Relaxed structures: Fm-3m LaSb(100) on Fm-3m LiBr(110)

6 cells of LaSb(100) on 6 of LiBr(110), with [011] along [1-1-1]; the film is strained by +1.9% and −3.9% in the plane and +0.4% along its normal. The learned potential PET-MAD placed the film on the substrate, for up to three pairs of terminations. DFT then relaxed up to 6 Å on each side of the interface, with the rest of the substrate held and the rest of the film rigid, and the same atoms of each slab alone.

The interface (60 Br, 24 La, 60 Li and 24 Sb atoms), relaxed in r2SCAN+rVV10:
168
Lattice="7.6956 5.4416 0 -7.6956 10.8832 0 0 0 44.8" pbc="T T F"
Br -1.915 5.436 7.299
Br 1.933 5.436 7.299
Br 5.78 5.436 7.299
Br -5.763 10.878 7.299
Br -1.915 10.878 7.299
Br 1.933 10.878 7.299
Li -1.921 2.721 7.673
Li 1.927 2.721 7.673
Li -5.769 8.163 7.673
Li -1.921 8.163 7.673
Li 1.927 8.163 7.673
Li -1.921 13.604 7.673
Li 0.011 0.007 9.071
Li -3.836 5.448 9.071
Li 0.011 5.448 9.071
Li 3.859 5.448 9.071
Li -3.836 10.89 9.071
Li 0.011 10.89 9.071
Br 0.003 2.724 9.298
Br 3.851 2.724 9.298
Br -3.844 8.166 9.298
Br 0.003 8.166 9.298
Br 3.851 8.165 9.298
Br 0.003 13.607 9.298
Br -1.925 5.437 11.182
Br 1.923 5.437 11.182
Br 5.771 5.437 11.182
Br -5.772 10.878 11.182
Br -1.925 10.878 11.182
Br 1.923 10.878 11.182
Li -1.923 2.723 11.269
Li 1.925 2.723 11.269
Li -5.771 8.165 11.269
Li -1.923 8.165 11.269
Li 1.925 8.165 11.269
Li -1.923 13.606 11.269
Li 0 0 13.092
Br 0 2.721 13.092
Br 3.848 2.721 13.092
Li -3.848 5.442 13.092
Li 0 5.442 13.092
Li 3.848 5.442 13.092
Br -3.848 8.162 13.092
Br 0 8.162 13.092
Br 3.848 8.162 13.092
Li -3.848 10.883 13.092
Li 0 10.883 13.092
Br 0 13.604 13.092
Li -1.924 2.721 15.016
Li 1.924 2.721 15.016
Br -1.924 5.442 15.016
Br 1.924 5.442 15.016
Br 5.772 5.442 15.016
Li -5.772 8.162 15.016
Li -1.924 8.162 15.016
Li 1.924 8.162 15.016
Br -5.772 10.883 15.016
Br -1.924 10.883 15.016
Br 1.924 10.883 15.016
Li -1.924 13.604 15.016
Li 0 0 16.94
Br 0 2.721 16.94
Br 3.848 2.721 16.94
Li -3.848 5.442 16.94
Li 0 5.442 16.94
Li 3.848 5.442 16.94
Br -3.848 8.162 16.94
Br 0 8.162 16.94
Br 3.848 8.162 16.94
Li -3.848 10.883 16.94
Li 0 10.883 16.94
Br 0 13.604 16.94
Li -1.924 2.721 18.863
Li 1.924 2.721 18.863
Br -1.924 5.442 18.863
Br 1.924 5.442 18.863
Br 5.772 5.442 18.863
Li -5.772 8.162 18.863
Li -1.924 8.162 18.863
Li 1.924 8.162 18.863
Br -5.772 10.883 18.863
Br -1.924 10.883 18.863
Br 1.924 10.883 18.863
Li -1.924 13.604 18.863
Li -3.772 5.458 20.635
Li -0.072 10.876 20.63
Li 0.047 5.44 20.715
Li -3.891 10.889 20.714
Br -0.017 2.736 20.755
Li 3.874 5.503 20.78
Br -3.867 8.154 20.79
Br 0.019 8.169 20.786
Br 3.788 8.219 20.814
Br 0.058 13.55 20.809
Br -3.83 13.588 20.755
Li -0.027 16.267 20.781
Br -2.149 5.388 22.648
Br -1.693 10.937 22.644
Li 1.925 2.718 22.731
Br 2.025 5.442 22.652
Br 5.773 5.441 22.703
Li 5.756 8.128 22.722
Li -1.919 8.164 22.729
Br -5.869 10.879 22.654
Li -1.901 13.641 22.72
Li -5.75 8.145 23.196
Li 1.914 8.175 23.18
Li -0.083 5.53 24.009
Li -3.758 10.798 24.004
Br 1.928 10.885 24.001
Br 0.059 3.113 24.541
Br -3.902 13.21 24.542
Br -0.194 7.897 24.579
Br -3.639 8.434 24.586
Li 3.852 4.968 24.746
Br 4.008 7.77 24.706
Br -0.157 13.993 24.706
Li 0 0.473 24.75
Li -3.421 4.902 24.901
Li -0.422 11.416 24.9
La -1.921 8.159 27.53
Sb -2.56 5.021 27.623
Sb -1.282 11.298 27.624
Sb -0.001 1.271 27.712
Sb 3.854 4.164 27.713
La 0.648 4.512 27.798
La 4.457 7.283 27.802
La 1.927 10.88 27.842
La -4.49 11.806 27.796
La -0.604 14.476 27.803
Sb 1.299 7.681 27.854
Sb -5.142 8.636 27.855
La -0.007 1.335 30.996
La 3.861 4.097 30.996
Sb 0.634 4.506 31
La -2.558 5.004 30.979
Sb 4.505 7.275 31.04
La 1.27 7.699 31.026
Sb -1.921 8.158 30.958
La -5.111 8.616 31.026
Sb 1.927 10.878 31.025
La -1.284 11.311 30.978
Sb -4.476 11.81 30.999
Sb -0.651 14.482 31.041
Sb 0 1.355 34.263
Sb 3.848 4.075 34.263
La 0.646 4.529 34.292
Sb -2.565 4.982 34.263
La 4.494 7.25 34.292
Sb 1.283 7.703 34.263
La -1.919 8.157 34.292
Sb -5.13 8.61 34.263
La 1.929 10.878 34.292
Sb -1.282 11.331 34.263
La -4.484 11.785 34.292
La -0.636 14.506 34.292
La 0.004 1.36 37.426
La 3.852 4.081 37.426
La -2.561 4.988 37.426
La 1.287 7.709 37.426
La -5.126 8.616 37.426
La -1.278 11.337 37.426
Sb 0.646 4.533 37.597
Sb 4.494 7.253 37.597
Sb -1.919 8.16 37.597
Sb 1.929 10.881 37.597
Sb -4.484 11.788 37.597
Sb -0.636 14.509 37.597

The strained slab of Fm-3m LaSb(100) alone (24 La and 24 Sb atoms), relaxed in r2SCAN+rVV10:
48
Lattice="7.6956 5.4416 0 -7.6956 10.8832 0 0 0 23.04" pbc="T T F"
Sb 0.003 1.351 6.578
Sb 3.85 4.072 6.578
Sb -2.562 4.979 6.577
Sb 1.285 7.7 6.579
Sb -5.128 8.607 6.579
Sb -1.28 11.327 6.577
La 0.644 4.526 6.701
La 4.492 7.247 6.7
La -1.921 8.154 6.701
La 1.926 10.875 6.701
La -4.486 11.782 6.701
La -0.639 14.503 6.7
La 0.003 1.349 9.861
La 3.85 4.07 9.861
Sb 0.643 4.524 9.898
La -2.563 4.977 9.861
Sb 4.492 7.245 9.898
La 1.285 7.698 9.859
Sb -1.922 8.152 9.898
La -5.128 8.605 9.86
Sb 1.926 10.873 9.898
La -1.28 11.326 9.861
Sb -4.487 11.78 9.898
Sb -0.639 14.5 9.898
Sb 0 1.347 13.134
Sb 3.848 4.067 13.134
Sb -2.565 4.974 13.134
Sb 1.282 7.695 13.134
Sb -5.131 8.602 13.134
Sb -1.283 11.323 13.134
La 0.646 4.521 13.163
La 4.494 7.242 13.163
La -1.919 8.149 13.163
La 1.928 10.87 13.163
La -4.485 11.777 13.163
La -0.637 14.498 13.163
La 0.004 1.352 16.297
La 3.852 4.073 16.297
La -2.561 4.98 16.297
La 1.286 7.701 16.297
La -5.127 8.608 16.297
La -1.279 11.329 16.297
Sb 0.646 4.525 16.468
Sb 4.494 7.245 16.468
Sb -1.919 8.152 16.468
Sb 1.928 10.873 16.468
Sb -4.485 11.78 16.468
Sb -0.637 14.501 16.468
